Relaxed point defects in InTe2Se (P21/m)

Each is one defect in a periodic cell, named by the atoms that it adds and removes. Nearby atoms may have rearranged, and its site needn't be the most stable one. Unless it was free, the lattice is the bulk crystal's, which may come from another functional.

One Se vacancy (In12Se11Te24), relaxed in r2SCAN+rVV10:
47
Lattice="8.8123 4.2896 0.0629 8.8123 -8.5793 0.0629 9.0191 -21.4482 -12.523" pbc="T T T"
Se 12.296 -22.508 -11.526
Se 16.629 -22.504 -11.481
Se 12.255 -18.209 -11.489
Se 16.651 -18.215 -11.469
Se 16.62 -26.795 -11.448
Se 21.021 -22.507 -11.423
In 9.481 -20.349 -11.183
In 13.916 -24.673 -11.099
In 18.288 -24.644 -11.07
In 18.302 -20.374 -11.074
In 13.926 -20.349 -11.102
In 22.694 -24.635 -11.027
Te 14.366 -20.359 -8.282
Te 18.772 -20.356 -8.255
Te 9.955 -16.073 -8.312
Te 14.366 -16.062 -8.272
Te 18.774 -16.071 -8.278
Te 14.362 -11.787 -8.264
Te 7.742 -13.93 -8.065
Te 12.148 -18.223 -8.029
Te 16.571 -18.199 -8.022
Te 20.966 -18.217 -7.985
Te 12.158 -13.917 -8.024
Te 16.561 -13.935 -8.01
Te 9.975 -11.81 -4.602
Te 5.687 -7.54 -4.553
Te 14.494 -11.781 -4.522
Te 19.038 -11.771 -4.495
Te 14.492 -7.46 -4.513
Te 12.215 -13.994 -4.295
Te 7.873 -9.603 -4.337
Te 12.412 -9.559 -4.26
Te 16.788 -9.577 -4.275
Te 7.721 -5.394 -4.337
Te 12.286 -5.423 -4.245
In 12.861 -9.619 -1.482
In 17.083 -5.468 -1.471
In 3.918 -5.37 -1.521
In 12.785 -5.35 -1.461
In 8.17 -5.245 -1.535
In 8.413 -1.049 -1.495
Te 10.1 -7.472 -1.322
Se 14.502 -7.457 -1.056
Se 5.63 -3.258 -1.138
Se 9.991 -3.224 -1.1
Se 10.051 1.084 -1.095
Se 14.426 -3.19 -1.05
